Relaxed structures: amorphous Hf71Al19Sr10 oxide

A learned potential made each cell by melting and quenching, and DFT then relaxed it at 0 K.

A cell of the glass, with its volume free (Al6Hf25O63Sr4), relaxed in r2SCAN+rVV10:
98
Lattice="10.729 0 0 0 10.729 0 0 0 10.729" pbc="T T T"
Sr 7.696 0.226 0.063
Hf 3.323 0.09 0.173
Sr 3.015 6.191 0.164
O 1.743 3.9 0.342
O 1.406 10.294 0.329
O 9.846 3.285 0.551
Al 5.37 8.713 0.831
O 4.76 4.159 0.878
O 0.971 7.491 0.865
Al 6.717 6.312 1.028
Hf 9.678 7.551 1.048
O 3.541 8.928 1.235
Hf 3.204 3.026 1.448
Al 6.228 3.32 1.405
O 9.202 9.506 1.457
O 5.283 7.106 1.675
O 7.266 4.69 1.801
Hf 0.398 4.114 1.871
O 3.123 0.988 1.984
O 6.202 9.675 2.081
O 10.138 5.803 2.166
Hf 1.72 8.741 2.153
O 7.854 7.039 2.335
O 5.765 2.003 2.395
O 2.517 5.006 2.354
O 1.469 2.695 2.779
O 0.897 10.371 2.966
O 10.47 8.105 3.075
O 8.321 1.007 3.274
O 9.62 3.554 3.3
Hf 8.545 5.274 3.346
Hf 9.573 9.984 3.353
Hf 6.215 0.451 3.55
Hf 6.224 8.013 3.545
Hf 2.084 1.085 3.811
O 2.199 7.547 3.779
Hf 3.113 5.666 4.081
O 4.164 0.92 4.242
O 4.896 6.621 4.179
O 7.769 9.364 4.246
Al 9.253 2.165 4.289
O 5.169 9.446 4.443
O 4.46 4.126 4.519
O 10.476 0.95 4.782
O 7.323 4.733 4.845
Hf 0.407 7.185 4.872
O 9.489 6.049 5.009
O 1.396 5.255 5.078
O 6.467 1.353 5.359
O 2.374 2.396 5.397
O 6.887 7.295 5.395
O 10.054 9.032 5.435
Al 3.919 10.071 5.469
O 2.183 10.478 5.463
Hf 4.565 2.467 5.651
Hf 5.688 5.492 5.725
O 8.867 2.919 5.849
Al 10.287 10.633 6.213
Hf 8.081 8.664 6.261
O 3.658 5.795 6.421
Hf 8.639 4.88 6.624
O 8.581 0.038 6.72
O 4.313 0.626 6.713
O 1.112 7.416 6.701
O 6.013 3.396 6.751
Hf 1.777 4.258 6.925
O 3.986 8.88 6.858
Hf 7.513 1.847 7.021
Hf 2.258 1.106 7.142
O 3.452 3.012 7.431
O 10.491 5.006 7.378
O 6.828 5.689 7.437
O 8.93 7.217 7.471
O 0.934 2.566 7.601
Hf 2.96 7.326 7.643
O 0.63 10.588 7.577
O 6.659 8.92 7.784
Hf 5.046 10.188 8.232
O 8.312 3.477 8.294
O 6.331 0.996 8.437
O 1.982 5.551 8.521
Hf 10.724 6.703 8.575
O 3.03 0.051 8.826
Hf 6.599 7.135 8.844
O 4.618 7.167 8.989
O 1.622 8.031 9.046
Sr 5.153 3.376 9.117
Hf 0.34 9.766 9.46
O 9.751 0.445 9.699
O 9.822 8.277 9.771
Sr 0.64 2.17 9.881
O 6.833 5.486 10.14
O 9.635 5.831 10.147
Hf 8.415 4.115 10.175
O 5.159 9.982 10.272
O 3.489 2.05 10.438
O 7.053 2.703 10.718
O 6.904 7.941 10.699

A cell of the glass, with its volume free (Al8Hf25O65Sr3), relaxed in r2SCAN+rVV10:
101
Lattice="10.8369 0 0 0 10.8369 0 0 0 10.8369" pbc="T T T"
Hf 2.189 4.459 0.106
O 4.153 7.176 0.117
O 4.531 4.32 0.153
O 0.634 5.978 0.18
O 7.069 6.556 0.275
O 8.456 2.419 0.4
O 8.413 9.119 0.418
Al 5.38 0.162 0.459
Hf 2.069 1.251 0.464
O 0.564 3.207 0.621
Al 6.797 8.867 1.024
O 9.067 5.077 1.13
O 5.175 1.778 1.341
O 6.63 3.978 1.606
Hf 2.901 7.709 1.64
O 2.718 2.917 1.694
Al 10.546 6.15 1.719
O 2.841 5.479 1.756
O 6.324 10.385 2.007
Sr 9.392 10.673 2.187
Hf 4.479 3.947 2.258
Hf 7.356 5.995 2.286
O 1.059 7.275 2.309
O 3.217 9.547 2.35
O 1.356 0.845 2.355
Hf 8.383 3.148 2.398
O 6.576 7.879 2.475
O 9.242 6.929 2.805
Hf 1.014 2.902 2.946
Al 5.764 1.172 3.025
O 0.345 4.927 3.007
O 10.006 2.216 3.095
O 5.505 5.526 3.098
O 7.433 1.681 3.199
Al 1.907 5.945 3.46
O 4.762 2.534 3.704
O 8.288 4.705 3.718
O 3.312 7.105 3.682
Hf 2.05 10.28 3.741
O 3.094 4.537 4.028
O 0.123 9.812 4.003
Hf 6.393 9.14 4.081
O 8.231 9.656 4.173
O 5.256 10.774 4.233
Hf 9.82 5.913 4.531
O 1.344 2.78 4.832
Hf 4.574 5.983 4.835
O 2.897 0.813 4.869
O 0.885 6.62 4.877
O 6.045 7.327 5.199
Hf 3.4 2.815 5.288
O 2.906 9.137 5.401
Hf 9.757 9.257 5.482
Sr 9.696 2.273 5.82
O 5.119 4.276 5.818
O 9.116 7.298 5.897
Hf 4.261 10.524 6.048
O 9.896 4.644 6.077
O 6.121 9.555 6.231
O 3.186 6.164 6.419
Hf 1.825 7.693 6.384
O 4.586 1.602 6.552
O 9.408 10.788 6.63
O 0.513 9.213 6.737
O 7.598 2.686 6.887
Hf 6.681 7.794 7.205
O 2.883 3.357 7.255
Hf 6.303 3.977 7.438
O 7.401 5.846 7.418
Hf 9.49 5.744 7.635
O 0.424 6.667 7.662
Al 3.166 5.016 7.766
Sr 7.146 0.515 7.867
O 1.881 0.644 7.87
O 4.353 10.426 8.121
Hf 0.12 10.726 8.198
O 4.797 5.154 8.331
O 2.523 8.106 8.285
O 7.947 8.882 8.268
O 9.866 1.61 8.366
Hf 3.564 1.655 8.401
O 5.335 7.679 8.618
O 5.402 2.608 8.804
O 9.598 4.364 9.184
O 2.288 5.504 9.212
O 10.584 9.047 9.366
O 9.246 6.816 9.548
Hf 1.005 7.339 9.526
Hf 3.884 8.983 9.554
O 7.028 4.476 9.667
Al 8.915 8.549 9.691
O 2.571 2.66 9.892
Hf 5.382 5.97 10.024
Hf 10.05 2.564 10.071
O 6.6 0.857 10.23
Al 8.449 5.406 10.33
O 0.371 0.762 10.372
O 3.649 0.226 10.511
Hf 6.308 2.779 10.655
O 2.135 8.597 10.738
O 5.528 9.298 10.744

A cell of the glass, with its volume free (Al6Hf26O65Sr4), relaxed in r2SCAN+rVV10:
101
Lattice="10.7814 0 0 0 10.7814 0 0 0 10.7814" pbc="T T T"
O 10.031 1.076 0.052
Hf 0.952 7.216 0.145
Hf 10.283 9.815 0.058
Sr 7.467 7.201 0.195
O 3.944 2.976 0.287
O 1.517 9.472 0.264
O 5.648 5.56 0.431
O 0.735 3.002 0.508
O 9.06 4.793 0.473
Sr 4.015 8.297 0.844
O 4.848 0.412 0.955
O 2.481 6.003 0.975
O 9.737 8.099 0.966
O 7.472 0.632 1.429
Al 0.321 1.43 1.533
Hf 5.494 2.443 1.685
O 0.129 6.258 1.917
O 6.362 8.475 1.932
Hf 10.301 4.281 1.984
Al 5.272 5.58 2.123
O 1.9 1.083 2.201
O 10.61 10.261 2.162
O 1.595 8.136 2.362
O 9.877 2.215 2.531
O 4.758 4.018 2.667
O 6.967 5.978 2.653
Hf 5.945 10.318 2.651
Al 8.288 1.534 2.764
O 4.126 6.725 2.847
O 7.173 2.917 2.855
O 1.42 4.285 2.924
Hf 2.016 6.19 3.04
Hf 10.332 8.117 2.955
O 3.901 9.5 3.238
Hf 1.882 10.14 3.181
O 5.098 1.302 3.394
Al 6.949 7.594 3.498
O 9.205 4.672 3.554
O 7.549 0.365 3.918
Sr 2.771 2.546 4.009
O 8.554 8.245 3.987
Hf 7.181 4.569 4.233
O 0.157 6.592 4.363
O 6.208 9.098 4.397
O 0.492 9.171 4.538
Hf 4.431 7.921 4.671
O 5.996 6.623 4.778
O 2.563 7.206 4.837
O 1.872 0.444 4.858
Hf 6.13 1.634 5.149
Al 9.896 5.297 5.139
O 5.627 3.717 5.312
O 7.877 2.704 5.441
Hf 8.124 9.739 5.538
O 10.616 3.769 5.705
O 8.235 5.405 5.66
O 9.454 0.486 5.796
O 2.589 3.983 5.988
O 4.367 1.651 6.062
Hf 0.925 7.555 6.119
Hf 0.579 10.623 6.261
O 6.557 0.056 6.377
Hf 9.409 2.386 6.657
O 4.603 8.183 6.712
O 9.997 8.862 6.697
Hf 4.296 3.491 6.799
O 10.536 6.028 6.79
O 1.832 9.188 7.049
O 0.619 1.732 7.088
Hf 1.113 4.5 7.228
Sr 6.989 6.484 7.199
O 2.177 6.327 7.3
O 7.619 8.821 7.324
O 5.067 5.217 7.655
Hf 5.72 9.552 7.906
O 10.212 3.643 8.292
Hf 3.863 6.824 8.303
Al 9.25 8.592 8.361
O 8.763 1.678 8.483
O 4.8 2.655 8.587
O 0.217 10.683 8.69
O 1.933 3.433 8.799
O 3.938 10.18 8.756
O 7.402 4.681 8.933
O 8.76 6.966 8.913
O 5.549 7.885 9.139
Hf 1.977 9.693 9.051
Hf 0.486 1.889 9.181
O 6.183 0.249 9.252
O 0.073 8.346 9.348
Hf 9.338 5.115 9.352
Hf 5.593 4.273 9.649
O 3.692 5.255 9.577
O 2.669 7.772 9.646
O 2.266 0.97 9.726
O 8.558 9.752 9.715
Hf 4.314 1.14 9.867
O 0.615 5.544 9.879
Hf 7.82 0.979 10.061
Hf 2.339 4.249 10.645
O 6.508 2.578 10.654

A cell of the glass, with its volume free (Al8Hf25O65Sr3), relaxed in r2SCAN+rVV10:
101
Lattice="10.7943 0 0 0 10.7943 0 0 0 10.7943" pbc="T T T"
O 5.469 0.95 0.037
O 2.371 0.103 0.064
O 8.915 7.448 0.194
O 6.26 7.549 0.427
O 1.836 5.73 0.582
Al 4.76 8.561 0.607
Hf 10.562 6.311 0.735
O 0.461 2.564 0.752
Al 3.474 6.268 0.828
O 10.52 10.45 0.968
O 8.432 1.643 1.098
Hf 9.451 3.348 1.346
O 8.729 5.236 1.316
Hf 2.183 3.712 1.353
Hf 8.59 10.499 1.441
O 4.084 4.793 1.491
O 5.994 2.927 1.668
O 4.415 9.914 1.73
Hf 7.605 6.836 1.766
O 3.162 1.992 1.859
Hf 5.001 1.024 1.995
O 3.841 7.514 2.009
Sr 1.907 9.574 2.093
O 0.282 4.657 2.196
O 0.124 7.67 2.156
O 8.081 8.663 2.544
O 6.78 0.214 2.704
O 6.227 6.026 3.037
Hf 4.998 4.01 3.195
O 1.095 1.085 3.363
O 2.688 3.93 3.406
O 9.324 10.434 3.547
O 9.182 3.317 3.557
O 8.679 6.41 3.596
Hf 9.796 8.209 3.683
Hf 4.566 7.262 3.838
O 4.616 1.984 3.957
Hf 10.446 4.783 4.12
Hf 2.558 2.119 4.158
O 0.627 9.338 4.26
Al 10.787 0.217 4.365
Hf 7.361 10.2 4.377
O 6.705 3.985 4.529
O 4.378 5.448 4.509
O 5.939 8.552 4.527
Al 7.33 5.688 4.591
O 2.913 7.679 4.829
O 0.083 6.689 4.868
O 0.812 3.508 5.166
O 2.824 10.373 5.169
O 8.036 1.131 5.326
Al 1.849 8.895 5.444
Hf 8.172 3.06 5.529
O 8.551 8.608 5.511
O 8.938 5.116 5.646
Sr 2.482 5.476 5.896
O 0.069 0.684 6.027
O 6.058 10.536 5.984
O 6.61 6.425 6.07
O 2.896 1.983 6.245
Hf 4.181 0.202 6.419
Hf 9.731 7.025 6.561
Hf 6.128 8.403 6.641
O 0.684 8.346 6.722
Hf 0.82 2.3 6.937
O 4.336 4.277 7.095
O 4.263 9.009 7.07
O 9.695 2.828 7.314
O 7.371 3.783 7.299
Sr 8.723 0.199 7.523
O 1.789 4.006 7.724
Hf 5.968 5.134 7.776
O 10.586 5.69 7.76
O 2.683 6.628 8.091
O 9.298 8.166 8.223
O 6.953 9.376 8.232
O 5.513 7.155 8.291
O 4.134 0.938 8.359
Hf 3.501 3.002 8.417
Hf 9.111 4.38 8.568
Al 3.799 7.93 8.621
O 1.591 1.685 8.715
Hf 0.512 8.782 8.674
O 2.473 9.307 8.744
O 7.792 5.928 8.753
O 7.131 1.257 9.015
O 10.538 10.555 9.043
Hf 1.496 5.426 9.171
O 5.401 3.764 9.341
Hf 7.623 7.86 9.524
Al 3.426 10.579 9.525
Al 6.347 10.599 9.628
O 4.853 9.539 9.818
O 0.624 7.296 9.941
O 2.712 3.841 10.075
O 10.525 4.739 10.105
O 8.422 3.464 10.216
Hf 0.664 0.898 10.425
O 3.747 7.428 10.37
Hf 6.614 2.609 10.45
O 7.607 9.791 10.63

A cell of the glass, with its volume free (Al6Hf26O65Sr4), relaxed in r2SCAN+rVV10:
101
Lattice="10.8964 0 0 0 10.8964 0 0 0 10.8964" pbc="T T T"
Hf 6.471 6.423 0.032
O 5.952 8.439 0.166
O 1.718 1.188 0.309
O 0.232 6.888 0.298
Sr 1.141 4.618 0.387
O 7.883 2.47 0.672
O 4.518 6.272 0.663
O 5.128 2.644 0.805
O 8.132 10.42 0.823
Hf 3.802 8.205 0.934
O 1.913 9.151 0.952
O 9.565 4.447 1.126
O 10.302 1.566 1.397
Hf 9.382 6.55 1.405
O 6.46 4.902 1.52
Hf 4.42 4.394 1.61
O 9.852 8.52 1.716
O 7.391 7.191 1.812
Hf 6.679 9.339 1.916
Al 9.212 2.947 2.112
O 5.907 0.249 2.248
O 2.595 7.105 2.243
Hf 6.471 2.09 2.296
O 2.55 4.107 2.413
Hf 0.838 8.17 2.365
Hf 9.552 10.658 2.367
O 4.864 8.633 2.674
O 0.62 10.205 2.836
O 8.358 1.412 2.918
Sr 1.549 1.688 2.922
O 0.425 6.01 2.893
O 5.025 3.145 3.265
O 7.845 3.731 3.308
Hf 6.84 5.614 3.413
O 4.687 5.792 3.396
O 8.146 9.538 3.396
O 10.359 3.264 3.542
O 8.879 6.233 3.508
Hf 2.534 5.685 3.743
O 10.15 0.642 4.344
O 10.804 8.297 4.301
Hf 10.294 5.112 4.548
O 6.748 7.48 4.548
Hf 4.791 8.053 4.681
Hf 8.725 8.054 4.73
Hf 8.825 2.166 4.835
O 2.26 10.84 4.828
O 2.824 7.44 4.861
Hf 0.404 10.114 5.025
O 6.808 2.061 5.113
Hf 5.238 3.405 5.225
O 6.448 5.007 5.426
O 1.169 5.495 5.389
O 4.994 9.881 5.368
O 3.45 4.494 5.493
Al 3.704 0.118 5.778
O 4.003 1.869 5.92
O 9.515 3.737 5.94
O 9.533 6.523 5.945
O 9.219 9.406 6.086
O 4.603 7.024 6.565
Hf 2.39 6.531 6.738
O 9.105 1.265 6.768
O 0.567 10.584 7.014
Sr 6.458 1.007 7.155
O 1.012 2.825 7.212
Hf 2.911 3.237 7.221
Hf 5.9 5.717 7.361
O 5.363 3.626 7.483
O 2.049 8.3 7.54
O 3.585 10.608 7.486
O 7.44 6.873 7.677
Hf 9.985 2.869 7.767
Al 2.016 10.027 7.818
Hf 9.406 6.59 7.907
Hf 9.57 10.253 7.887
O 3.147 5.19 8.105
O 0.628 6.338 8.225
O 9.244 4.682 8.41
O 7.671 10.33 8.578
O 9.96 8.425 8.723
O 3.4 2.27 8.812
Sr 5.272 9.157 8.78
O 8.214 2.426 8.941
O 5.253 6.603 9.145
O 1.422 9.911 9.447
Hf 0.937 7.857 9.538
O 9.942 0.518 9.602
O 5.947 1.131 9.576
Hf 5.042 2.902 9.674
Al 3.753 5.858 9.724
O 6.515 4.49 9.813
O 10.638 3.082 9.884
Hf 7.84 0.788 10.146
O 2.767 7.241 10.092
Hf 8.485 4.035 10.222
O 8.485 6.209 10.455
Al 0.089 1.526 10.643
O 3.578 4.294 10.559
O 3.961 9.927 10.681
Al 2.355 10.529 10.811

A cell of the glass, with its volume free (Al6Hf25O63Sr4), relaxed in r2SCAN+rVV10:
98
Lattice="10.7809 0 0 0 10.7809 0 0 0 10.7809" pbc="T T T"
O 1.184 4.401 0.25
O 5.733 7.979 0.376
O 0.674 1.138 0.578
O 9.999 6.105 0.584
Al 1.06 10.236 0.657
O 6.303 2.353 0.985
O 2.768 9.863 0.967
O 8.255 0.278 1.124
Sr 9.012 8.576 1.057
O 3.634 1.966 1.279
O 5.263 5.355 1.405
Hf 6.914 4.132 1.696
O 1.78 6.89 1.703
Hf 0.492 5.305 1.911
O 5.379 10.013 2.045
Al 5.825 8.275 2.117
O 0.217 9.656 2.063
Hf 3.576 0.403 2.421
Hf 6.728 0.848 2.42
O 7.376 7.766 2.733
Sr 10.039 1.131 2.845
O 0.083 3.616 2.99
O 4.473 7.481 2.958
Hf 1.221 8.248 3.038
O 2.551 4.542 3.055
O 8.259 4.985 3.052
O 10.357 7.002 3.1
O 7.765 2.485 3.186
Hf 4.298 5.428 3.187
O 2.033 1.194 3.455
O 5.797 4.172 3.531
O 5.035 1.133 3.734
O 2.807 9.561 3.675
O 7.824 10.64 3.732
Hf 8.54 6.746 4.029
Hf 1.611 3.157 4.172
Hf 7.507 3.806 4.716
O 0.408 9.542 4.664
Hf 3.902 8.278 4.789
O 1.917 7.271 4.859
O 0.27 1.714 5.078
O 4.245 6.052 5.147
O 9.012 8.39 5.118
O 5.861 8.541 5.104
Hf 1.759 0.094 5.286
O 7.186 5.795 5.474
Hf 7.652 9.787 5.485
O 3.013 2.195 5.609
O 9.912 6.133 5.563
Hf 4.921 1.468 5.757
O 1.466 4.371 5.786
O 6.218 2.965 5.943
Hf 0.102 7.955 5.985
O 3.694 10.258 6.003
O 9.066 3.448 6.253
Al 2.674 5.98 6.336
O 8.963 0.252 6.419
O 6.281 0.186 6.464
Hf 5.946 7.01 6.591
Hf 10.105 1.739 6.838
O 3.773 7.603 6.818
O 1.612 9.174 6.828
Hf 10.519 4.927 6.994
O 1.264 0.87 7.188
O 7.331 8.362 7.152
O 1.105 6.472 7.307
Hf 2.642 2.942 7.537
O 3.307 4.748 7.502
Al 3.358 9.218 7.508
O 10.039 8.716 7.743
O 4.499 1.726 7.841
O 0.554 3.271 8.059
Sr 6.981 3.977 8.148
O 6.049 6.184 8.349
O 4.936 9.229 8.43
Hf 0.628 10.066 8.442
Hf 6.061 0.144 8.454
Al 8.408 8.623 8.489
O 9.374 5.235 8.58
O 10.158 0.971 8.884
O 2.551 9.659 9.062
O 6.971 1.855 9.15
O 7.833 10.171 9.158
O 2.572 2.382 9.508
O 4.958 4.095 9.813
O 8.415 7.535 9.785
Sr 1.303 6.741 9.852
O 3.63 7.165 9.979
Al 8.81 5.881 10.112
O 5.005 0.257 10.223
Hf 8.528 1.192 10.167
Hf 0.602 2.74 10.168
Hf 5.283 6.045 10.218
O 0.236 9.263 10.24
Hf 4.482 2.251 10.323
Hf 4.169 9.123 10.384
O 9.39 2.905 10.65
O 7.347 5.124 10.722
